Relaxed crystal structures

Ba3(PO4)2 (R-3m), relaxed in PBE:
{"group": "R-3m", "cell": {"a": 5.668, "c": 21.279}, "sites": [["Ba", "3a", 0, 0, 0], ["Ba", "6c", 0, 0, 0.2103], ["P", "6c", 0, 0, 0.4071], ["O", "6c", 0, 0, 0.3342], ["O", "18h", 0.1502, 0.8498, 0.5679]]}

P2O5 (Fdd2), relaxed in PBE:
{"group": "Fdd2", "cell": {"a": 16.643, "b": 8.122, "c": 5.691}, "sites": [["P", "16b", 0.0765, 0.0758, 0.86], ["O", "8a", 0, 0, 0.9944], ["O", "16b", 0.1165, 0.1667, 0.0796], ["O", "16b", 0.0596, 0.169, 0.6465]]}

Ba2P2O7 (C2/m), relaxed in PBE:
{"group": "C2/m", "cell": {"a": 15.427, "b": 5.517, "c": 4.908, "beta": 115.82}, "sites": [["Ba", "4i", 0.131, 0.5, 0.4261], ["P", "4i", 0.1028, 0, 0.982], ["O", "2a", 0, 0, 0], ["O", "4i", 0.179, 0, 0.3177], ["O", "8j", 0.1037, 0.2392, 0.8282]]}

BaPO3 (P21/c), relaxed in PBE:
{"group": "P2_1/n", "cell": {"a": 8.547, "b": 6.85, "c": 6.275, "beta": 95.37}, "sites": [["Ba", "4e", 0.2452, 0.3826, 0.9633], ["P", "4e", 0.0711, 0.3952, 0.4213], ["O", "4e", 0.2279, 0.4965, 0.3861], ["O", "4e", 0.9744, 0.3415, 0.2079], ["O", "4e", 0.089, 0.2183, 0.5772]]}

BaPO3 (P63mc), relaxed in PBE:
{"group": "P6_3mc", "cell": {"a": 5.712, "c": 12.227}, "sites": [["Ba", "2a", 0, 0, 0.552], ["Ba", "2b", "1/3", "2/3", 0.8043], ["P", "2b", "1/3", "2/3", 0.3557], ["P", "2b", "1/3", "2/3", 0.1761], ["O", "6c", 0.1823, 0.8177, 0.3874], ["O", "6c", 0.483, 0.517, 0.1389]]}

Ba3P4O13 (P-1), relaxed in PBE:
{"group": "P-1", "cell": {"a": 5.686, "b": 7.222, "c": 8.703, "alpha": 96.92, "beta": 72.23, "gamma": 92.43}, "sites": [["Ba", "1e", 0.5, 0.5, 0], ["Ba", "2i", 0.2257, 0.2832, 0.5011], ["P", "2i", 0.9641, 0.8897, 0.1535], ["P", "2i", 0.8211, 0.2833, 0.3034], ["O", "1a", 0, 0, 0], ["O", "2i", 0.8832, 0.0594, 0.3056], ["O", "2i", 0.7222, 0.345, 0.489], ["O", "2i", 0.0682, 0.3784, 0.2331], ["O", "2i", 0.6181, 0.2933, 0.2247], ["O", "2i", 0.1999, 0.8144, 0.1625], ["O", "2i", 0.7455, 0.7589, 0.1777]]}

Ba2P2O7 (C2/m), relaxed in PBE:
{"group": "C2/m", "cell": {"a": 7.553, "b": 10.176, "c": 4.968, "beta": 98.65}, "sites": [["Ba", "4g", 0, 0.3048, 0], ["P", "4i", 0.2029, 0, 0.4262], ["O", "2c", 0, 0, 0.5], ["O", "4i", 0.3293, 0, 0.6985], ["O", "8j", 0.2208, 0.1262, 0.2615]]}

BaP2O6 (P-31m), relaxed in PBE:
{"group": "P-31m", "cell": {"a": 4.62, "c": 5.884}, "sites": [["Ba", "1a", 0, 0, 0], ["P", "2d", "1/3", "2/3", 0.5], ["O", "6k", 0.3881, 0, 0.3345]]}
